Relaxed structures: Pm-3m Ti3AlN(110) on Fddd Sc2Te3(001)

2 cells of Ti3AlN(110) on 1 of Sc2Te3(001), with [1-1-1] along [110]; the film is strained by +0.5% and +0.5% in the plane and −0.4% along its normal. The learned potential PET-MAD placed the film on the substrate, for up to three pairs of terminations. DFT then relaxed up to 6 Å on each side of the interface, with the rest of the substrate held and the rest of the film rigid, and the same atoms of each slab alone.

The interface (8 Al, 8 N, 16 Sc, 24 Te and 24 Ti atoms), relaxed in r2SCAN+rVV10:
80
Lattice="7.1562 0 0 2.3884 6.7459 0 0 0 48" pbc="T T F"
Te 2.53 1.778 7.084
Te 7.02 4.969 7.079
Sc 4.773 3.379 7.629
Sc 3.577 0.004 9.127
Sc 8.35 3.374 9.127
Te 6.024 1.582 9.334
Te 3.517 5.167 9.335
Te 2.397 1.708 11.251
Sc 4.773 3.376 11.321
Te 7.152 5.039 11.251
Te 5.963 1.687 13.328
Te 3.581 5.059 13.328
Sc 1.194 3.373 13.357
Sc 0 0 15.395
Te 2.404 1.661 15.386
Sc 4.772 3.373 15.376
Te 7.141 5.085 15.386
Te 5.965 1.685 17.443
Sc 1.194 3.373 17.414
Te 3.58 5.061 17.443
Sc 0 0 19.538
Te 2.386 1.688 19.51
Te 7.159 5.058 19.51
Sc 3.578 0 21.576
Te 5.947 1.712 21.567
Sc 1.194 3.373 21.557
Te 3.598 5.034 21.567
Sc 0 0 23.596
Te 2.387 1.686 23.624
Te 7.158 5.06 23.624
Te 5.922 1.711 25.544
Te 3.63 5.037 25.545
Sc 3.581 0.002 25.666
Sc 0.001 0 27.499
Sc 4.777 3.371 27.547
Te 2.264 1.876 27.818
Te 7.295 4.869 27.812
Sc 3.591 0.001 29.448
Te 5.92 1.632 29.481
Te 3.646 5.12 29.477
Ti 3.394 2.702 30.809
Ti 6.149 4.045 30.843
Ti 8.442 5.655 30.841
Ti 1.118 1.071 30.868
N 4.761 3.357 32.176
Al 5.959 6.731 32.206
N 9.536 6.731 32.183
Ti 5.771 1.542 32.33
Al 8.345 3.361 32.305
Ti 3.755 5.174 32.337
Ti 1.071 0.931 33.687
Ti 3.492 2.637 33.662
Ti 6.016 4.061 33.678
Ti 8.435 5.775 33.672
Ti 5.949 6.724 34.996
Al 5.921 1.649 35.112
N 2.381 1.661 35.102
N 7.139 5.049 35.102
Al 3.593 5.057 35.111
Ti 8.337 3.354 35.268
Ti 1.177 0.824 36.557
Ti 3.569 2.513 36.557
Ti 5.95 4.197 36.557
Ti 8.341 5.886 36.557
Ti 5.949 1.669 37.942
Ti 3.565 5.042 37.942
N 4.758 3.355 38.011
Al 8.336 3.356 38.014
Al 5.952 6.729 38.014
N 9.53 6.728 38.011
Ti 1.131 0.791 39.529
Ti 3.603 2.542 39.527
Ti 5.904 4.164 39.529
Ti 8.375 5.915 39.527
Al 5.945 1.669 40.75
Al 3.561 5.042 40.75
N 2.369 1.667 40.802
N 7.141 5.04 40.802
Ti 8.329 3.356 40.962
Ti 5.945 6.729 40.962

The strained slab of Pm-3m Ti3AlN(110) alone (8 Al, 8 N and 24 Ti atoms), relaxed in r2SCAN+rVV10:
40
Lattice="7.1562 0 0 2.3884 6.7459 0 0 0 24" pbc="T T F"
Ti 1.173 0.822 6.991
Ti 3.591 2.532 6.985
Ti 5.949 4.185 6.989
Ti 8.368 5.893 6.987
Al 1.19 3.357 8.227
Al 5.962 6.73 8.212
N 4.768 3.356 8.313
N 2.384 6.729 8.312
Ti 5.957 1.668 8.441
Ti 3.581 5.046 8.442
Ti 1.188 0.828 9.765
Ti 3.57 2.509 9.761
Ti 5.962 4.199 9.765
Ti 8.342 5.883 9.761
N 2.381 1.668 11.204
Al 5.958 1.669 11.201
Ti 1.188 3.355 11.235
Al 3.574 5.041 11.201
N 7.152 5.042 11.204
Ti 5.959 6.727 11.232
Ti 1.184 0.823 12.649
Ti 3.575 2.513 12.649
Ti 5.956 4.196 12.649
Ti 8.348 5.886 12.649
Ti 5.955 1.669 14.034
Ti 3.571 5.041 14.034
N 4.764 3.355 14.103
Al 8.342 3.356 14.106
Al 5.959 6.729 14.106
N 9.537 6.728 14.103
Ti 1.138 0.791 15.621
Ti 3.61 2.542 15.619
Ti 5.91 4.164 15.621
Ti 8.382 5.915 15.619
Al 5.952 1.669 16.842
Al 3.568 5.042 16.842
N 2.376 1.667 16.894
N 7.148 5.04 16.894
Ti 8.335 3.356 17.054
Ti 5.952 6.728 17.054

The interface (8 Al, 8 N, 16 Sc, 24 Te and 24 Ti atoms), relaxed in r2SCAN+rVV10:
80
Lattice="7.1562 0 0 2.3884 6.7459 0 0 0 50.4" pbc="T T F"
Te 2.53 1.778 7.692
Te 7.02 4.969 7.688
Sc 4.773 3.379 8.237
Sc 3.577 0.004 9.735
Sc 8.35 3.374 9.735
Te 6.024 1.582 9.942
Te 3.517 5.167 9.943
Te 2.397 1.708 11.859
Sc 4.773 3.376 11.929
Te 7.152 5.039 11.859
Te 5.963 1.687 13.937
Te 3.581 5.059 13.937
Sc 1.194 3.373 13.965
Sc 0 0 16.003
Te 2.404 1.661 15.994
Sc 4.772 3.373 15.984
Te 7.141 5.085 15.994
Sc 1.194 3.373 18.023
Te 5.965 1.685 18.051
Te 3.58 5.061 18.051
Sc 0 0 20.146
Te 2.386 1.688 20.118
Te 7.159 5.058 20.118
Sc 3.578 0 22.185
Te 5.947 1.712 22.175
Sc 1.194 3.373 22.166
Te 3.598 5.034 22.175
Sc 0 0 24.204
Te 2.387 1.686 24.232
Te 7.158 5.06 24.232
Te 5.959 1.698 26.228
Te 3.604 5.022 26.203
Sc 5.971 6.743 26.277
Sc 4.786 3.394 28.204
Sc 2.426 6.726 28.183
Te 2.347 1.754 28.372
Te 7.222 4.975 28.362
Te 5.905 1.621 30.211
Sc 5.937 6.704 30.217
Te 3.521 4.999 30.259
Ti 0.866 0.71 31.798
Ti 5.749 3.92 31.797
Ti 5.541 1.363 32.997
N 4.471 3.144 33.03
Ti 3.197 4.764 32.992
N 9.252 6.506 33.03
Al 5.584 6.45 33.076
Al 7.982 3.089 33.158
Ti 3.186 2.243 34.275
Ti 7.974 5.595 34.275
Ti 0.818 0.594 34.603
Ti 5.628 3.913 34.603
N 2.184 1.513 35.891
Al 5.707 1.48 35.903
Al 3.328 4.856 35.895
N 6.951 4.894 35.891
Ti 5.726 6.551 35.912
Ti 8.087 3.162 35.971
Ti 1.01 0.69 37.355
Ti 3.398 2.376 37.353
Ti 5.782 4.063 37.355
Ti 8.171 5.749 37.353
Ti 5.732 1.501 38.748
Ti 3.348 4.874 38.748
N 4.581 3.215 38.81
Al 8.106 3.176 38.79
Al 5.722 6.549 38.79
N 9.353 6.588 38.81
Ti 3.259 2.281 40.118
Ti 8.031 5.654 40.118
Ti 0.854 0.582 40.424
Ti 5.626 3.955 40.424
Al 5.621 1.419 41.554
Ti 8.047 3.136 41.633
Al 3.237 4.792 41.554
Ti 5.663 6.509 41.633
N 2.116 1.472 41.76
N 6.888 4.845 41.76
Ti 3.431 2.398 42.752
Ti 8.203 5.771 42.752

The strained slab of Pm-3m Ti3AlN(110) alone (8 Al, 8 N and 24 Ti atoms), relaxed in r2SCAN+rVV10:
40
Lattice="7.1562 0 0 2.3884 6.7459 0 0 0 24" pbc="T T F"
Ti 0.985 0.666 6.564
Ti 5.757 4.039 6.564
N 4.446 3.112 7.552
N 9.218 6.485 7.551
Ti 5.626 1.417 7.728
Ti 3.244 4.792 7.729
Al 7.955 3.063 7.768
Al 5.571 6.436 7.768
Ti 3.213 2.241 8.918
Ti 7.986 5.614 8.918
Ti 0.828 0.557 9.229
Ti 5.602 3.928 9.229
N 2.174 1.506 10.524
Al 5.696 1.467 10.528
Al 3.313 4.841 10.528
N 6.946 4.879 10.524
Ti 8.091 3.159 10.6
Ti 5.706 6.531 10.6
Ti 0.998 0.677 12.001
Ti 3.386 2.363 11.999
Ti 5.771 4.05 12.001
Ti 8.159 5.736 11.999
Ti 5.72 1.487 13.393
Al 8.094 3.162 13.436
Ti 3.336 4.86 13.393
Al 5.71 6.535 13.436
N 4.569 3.201 13.456
N 9.341 6.574 13.456
Ti 3.247 2.267 14.764
Ti 8.02 5.64 14.764
Ti 0.842 0.569 15.07
Ti 5.614 3.942 15.07
Al 5.609 1.406 16.2
Al 3.225 4.779 16.2
Ti 8.035 3.123 16.278
Ti 5.651 6.496 16.278
N 2.104 1.458 16.406
N 6.876 4.831 16.406
Ti 3.419 2.385 17.398
Ti 8.191 5.758 17.398

The interface (8 Al, 8 N, 16 Sc, 24 Te and 24 Ti atoms), relaxed in r2SCAN+rVV10:
80
Lattice="7.1562 0 0 2.3884 6.7459 0 0 0 50.4" pbc="T T F"
Te 2.53 1.778 7.695
Te 7.02 4.969 7.691
Sc 4.773 3.379 8.24
Sc 3.577 0.004 9.738
Sc 8.35 3.374 9.738
Te 6.024 1.582 9.945
Te 3.517 5.167 9.946
Te 2.397 1.708 11.862
Sc 4.773 3.376 11.932
Te 7.152 5.039 11.862
Te 5.963 1.687 13.94
Te 3.581 5.059 13.94
Sc 1.194 3.373 13.968
Sc 0 0 16.007
Te 2.404 1.661 15.997
Sc 4.772 3.373 15.987
Te 7.141 5.085 15.997
Sc 1.194 3.373 18.026
Te 5.965 1.685 18.054
Te 3.58 5.061 18.054
Sc 0 0 20.149
Te 2.386 1.688 20.121
Te 7.159 5.058 20.121
Sc 3.578 0 22.188
Te 5.947 1.712 22.178
Sc 1.194 3.373 22.169
Te 3.598 5.034 22.178
Sc 0 0 24.207
Te 2.387 1.686 24.235
Te 7.158 5.06 24.235
Te 5.949 1.676 26.287
Te 3.588 5.069 26.293
Sc 3.56 0.017 26.365
Sc 0.084 0.06 28.304
Sc 4.726 3.321 28.272
Te 7.252 4.908 28.252
Te 2.388 1.702 28.364
Te 5.736 1.563 30.399
Te 3.688 5.096 30.366
Sc 6.814 5.335 31.056
Ti 2.135 4.203 32.5
Al 6.927 2.581 32.689
N 8.108 5.866 32.664
Ti 4.543 0.932 32.844
Al 4.584 6.045 32.822
N 3.292 2.58 32.883
Ti 1.992 1.741 34.086
Ti 6.907 4.993 34.114
Ti 9.343 6.62 34.14
Ti 4.42 3.548 34.175
Ti 6.737 2.471 35.527
Al 4.498 0.849 35.617
N 0.903 0.878 35.582
Al 2.099 4.245 35.591
N 5.697 4.262 35.597
Ti 4.593 6.01 35.676
Ti 2.053 1.796 37.023
Ti 6.939 5.015 37.032
Ti 4.465 3.456 37.061
Ti 9.305 6.74 37.069
Ti 4.476 0.863 38.478
N 3.285 2.549 38.489
Al 6.864 2.549 38.478
Ti 2.092 4.236 38.478
Al 4.48 5.922 38.478
N 8.057 5.922 38.489
Ti 6.859 0.019 39.925
Ti 2.096 1.709 39.926
Ti 4.476 3.392 39.925
Ti 6.868 5.082 39.926
N 0.901 0.867 41.334
N 5.673 4.239 41.334
Ti 6.869 2.555 41.352
Ti 4.485 5.928 41.352
Al 4.483 0.867 41.46
Al 2.099 4.239 41.46
Ti 6.913 0.059 42.753
Ti 2.051 1.674 42.756
Ti 4.529 3.432 42.753
Ti 6.824 5.047 42.756

The strained slab of Pm-3m Ti3AlN(110) alone (8 Al, 8 N and 24 Ti atoms), relaxed in r2SCAN+rVV10:
40
Lattice="7.1562 0 0 2.3884 6.7459 0 0 0 24" pbc="T T F"
Ti 4.469 0.854 6.907
Ti 2.082 4.224 6.915
N 3.278 2.535 7.062
N 8.05 5.91 7.063
Al 6.855 2.539 7.151
Al 4.469 5.91 7.152
Ti 6.888 0.036 8.382
Ti 2.049 1.665 8.382
Ti 4.506 3.406 8.382
Ti 6.815 5.047 8.382
Al 4.469 0.852 9.847
Al 2.085 4.225 9.848
N 0.89 0.852 9.886
N 5.663 4.225 9.886
Ti 6.858 2.541 9.962
Ti 4.468 5.909 9.964
Ti 6.855 0.013 11.351
Ti 2.083 1.692 11.351
Ti 4.474 3.381 11.351
Ti 6.853 5.068 11.351
Ti 4.47 0.853 12.778
N 3.278 2.539 12.789
Al 6.858 2.539 12.778
Ti 2.086 4.226 12.778
Al 4.474 5.912 12.778
N 8.05 5.912 12.789
Ti 6.853 0.009 14.225
Ti 2.089 1.699 14.226
Ti 4.469 3.382 14.225
Ti 6.861 5.072 14.226
N 0.894 0.857 15.634
N 5.667 4.229 15.634
Ti 6.862 2.545 15.652
Ti 4.478 5.918 15.652
Al 4.476 0.857 15.76
Al 2.092 4.229 15.76
Ti 6.906 0.049 17.053
Ti 2.045 1.664 17.056
Ti 4.522 3.422 17.053
Ti 6.817 5.037 17.056
